Relaxed structures from a DFT study of AlHCl2 adsorbed on Al/Ni-terminated NiAl(110)

They can include metastable forms and reference structures, such as a clean host or a free molecule. Learned potentials proposed many of the starting structures, and made any amorphous part.

A slab (Al33Cl2HNi32), relaxed in rev-vdW-DF2 with the first 32 atoms held:
68
Lattice="9.9787 0 0 -3.3262 9.408 0 0 0 22.5" pbc="T T F"
Ni 0 0 6
Al 2.495 0 6
Ni 4.989 0 6
Al 7.484 0 6
Al -0.832 2.352 6
Ni 1.663 2.352 6
Al 4.158 2.352 6
Ni 6.652 2.352 6
Ni -1.663 4.704 6
Al 0.832 4.704 6
Ni 3.326 4.704 6
Al 5.821 4.704 6
Al -2.495 7.056 6
Ni 0 7.056 6
Al 2.495 7.056 6
Ni 4.989 7.056 6
Al 0.832 1.176 8.037
Ni 3.326 1.176 8.037
Al 5.821 1.176 8.037
Ni 8.316 1.176 8.037
Ni 0 3.528 8.037
Al 2.495 3.528 8.037
Ni 4.989 3.528 8.037
Al 7.484 3.528 8.037
Al -0.832 5.88 8.037
Ni 1.663 5.88 8.037
Al 4.158 5.88 8.037
Ni 6.653 5.88 8.037
Ni -1.663 8.232 8.037
Al 0.832 8.232 8.037
Ni 3.326 8.232 8.037
Al 5.821 8.232 8.037
Al 2.498 0.004 10.03
Ni 9.971 0.004 10.025
Al 4.167 2.347 10.048
Ni 6.662 2.345 10.03
Ni 3.324 4.717 10.027
Al 5.829 4.7 10.03
Ni 4.986 7.051 10.032
Ni 1.662 9.405 10.033
Al 4.151 9.395 10.05
Al -0.824 2.364 10.079
Ni 1.646 2.365 10.076
Ni -1.63 4.708 10.106
Al 0.827 4.69 10.06
Ni 0.005 7.038 10.063
Al 2.496 7.058 10.066
Al 7.478 7.059 10.056
Ni -1.655 8.275 11.947
Ni 3.333 1.149 11.965
Ni 8.295 1.135 11.956
Ni 5.03 3.534 11.959
Ni 1.649 5.827 12.007
Ni 6.618 5.859 11.955
Ni 3.335 8.23 11.992
Al 0.837 1.155 12.143
Ni 0.039 3.53 12.136
Al 2.595 3.501 12.1
Al 7.479 3.513 12.139
Al 5.822 1.171 12.17
Al 4.146 5.878 12.178
Al -0.902 5.963 12.231
Al 0.852 8.22 12.16
Al 5.828 8.221 12.166
H -0.128 3.25 13.655
Al 0.899 4.768 14.054
Cl -0.802 5.994 14.808
Cl 2.176 4.113 15.618

A slab (Al33Cl2HNi32), relaxed in rev-vdW-DF2 with the first 32 atoms held:
68
Lattice="9.9787 0 0 -3.3262 9.408 0 0 0 22.5" pbc="T T F"
Ni 0 0 6
Al 2.495 0 6
Ni 4.989 0 6
Al 7.484 0 6
Al -0.832 2.352 6
Ni 1.663 2.352 6
Al 4.158 2.352 6
Ni 6.652 2.352 6
Ni -1.663 4.704 6
Al 0.832 4.704 6
Ni 3.326 4.704 6
Al 5.821 4.704 6
Al -2.495 7.056 6
Ni 0 7.056 6
Al 2.495 7.056 6
Ni 4.989 7.056 6
Al 0.832 1.176 8.037
Ni 3.326 1.176 8.037
Al 5.821 1.176 8.037
Ni 8.316 1.176 8.037
Ni 0 3.528 8.037
Al 2.495 3.528 8.037
Ni 4.989 3.528 8.037
Al 7.484 3.528 8.037
Al -0.832 5.88 8.037
Ni 1.663 5.88 8.037
Al 4.158 5.88 8.037
Ni 6.653 5.88 8.037
Ni -1.663 8.232 8.037
Al 0.832 8.232 8.037
Ni 3.326 8.232 8.037
Al 5.821 8.232 8.037
Ni -0.001 0.013 10.027
Ni 1.661 2.347 10.032
Al 0.825 4.691 10.05
Ni 3.318 4.708 10.025
Al 5.825 4.707 10.03
Ni 8.314 4.7 10.033
Ni 0.01 7.049 10.03
Al -2.485 7.05 10.048
Al -0.823 9.404 10.03
Ni 5.023 0.004 10.106
Ni 6.658 2.333 10.063
Al -0.83 2.354 10.066
Al 4.153 2.354 10.056
Al 2.502 7.067 10.078
Ni 4.973 7.069 10.076
Al 4.154 9.393 10.06
Ni 4.998 3.57 11.947
Ni 8.302 1.121 12.007
Ni 3.292 1.155 11.956
Ni 0.009 3.526 11.992
Ni 1.643 5.838 11.956
Ni 6.66 5.853 11.965
Ni -1.622 8.238 11.959
Al 4.164 5.858 12.143
Al 0.827 8.217 12.139
Ni 3.366 8.232 12.136
Al 5.922 8.204 12.099
Al 0.82 1.173 12.178
Al 5.752 1.258 12.231
Al 2.502 3.517 12.166
Al 7.504 3.515 12.161
Al -0.83 5.875 12.17
H 3.202 7.949 13.654
Al 7.555 0.059 14.054
Cl 5.857 1.286 14.811
Cl 5.505 8.802 15.614

A slab (Al33Cl2HNi32), relaxed in rev-vdW-DF2 with the first 32 atoms held:
68
Lattice="9.9787 0 0 -3.3262 9.408 0 0 0 22.5" pbc="T T F"
Ni 0 0 6
Al 2.495 0 6
Ni 4.989 0 6
Al 7.484 0 6
Al -0.832 2.352 6
Ni 1.663 2.352 6
Al 4.158 2.352 6
Ni 6.652 2.352 6
Ni -1.663 4.704 6
Al 0.832 4.704 6
Ni 3.326 4.704 6
Al 5.821 4.704 6
Al -2.495 7.056 6
Ni 0 7.056 6
Al 2.495 7.056 6
Ni 4.989 7.056 6
Al 0.832 1.176 8.037
Ni 3.326 1.176 8.037
Al 5.821 1.176 8.037
Ni 8.316 1.176 8.037
Ni 0 3.528 8.037
Al 2.495 3.528 8.037
Ni 4.989 3.528 8.037
Al 7.484 3.528 8.037
Al -0.832 5.88 8.037
Ni 1.663 5.88 8.037
Al 4.158 5.88 8.037
Ni 6.653 5.88 8.037
Ni -1.663 8.232 8.037
Al 0.832 8.232 8.037
Ni 3.326 8.232 8.037
Al 5.821 8.232 8.037
Al -0.823 2.348 10.03
Ni 6.651 2.365 10.027
Ni 8.313 4.699 10.032
Al 7.478 7.043 10.05
Ni -0.008 7.06 10.025
Al 2.499 7.059 10.029
Ni 4.988 7.053 10.033
Ni -3.316 9.401 10.03
Al 4.168 9.403 10.048
Al 2.502 0.011 10.079
Ni 4.973 0.013 10.076
Al 4.154 2.337 10.06
Ni 1.697 2.356 10.106
Al 0.826 4.706 10.056
Ni 3.331 4.686 10.062
Al 5.822 4.706 10.066
Ni 1.671 5.923 11.946
Ni 8.356 1.182 11.96
Ni -0.034 3.507 11.956
Ni 4.975 3.475 12.007
Ni 6.661 5.878 11.992
Ni -1.683 8.191 11.956
Ni 3.334 8.206 11.964
Al 5.921 1.149 12.1
Al 0.827 1.161 12.139
Ni 3.367 1.177 12.137
Al 0.837 8.211 12.144
Al 7.472 3.526 12.178
Al 2.424 3.611 12.229
Al -0.824 5.869 12.166
Al 4.178 5.868 12.161
Al 5.822 8.227 12.17
H 3.204 0.895 13.656
Al 4.225 2.419 14.054
Cl 2.52 3.642 14.806
Cl 5.501 1.772 15.622
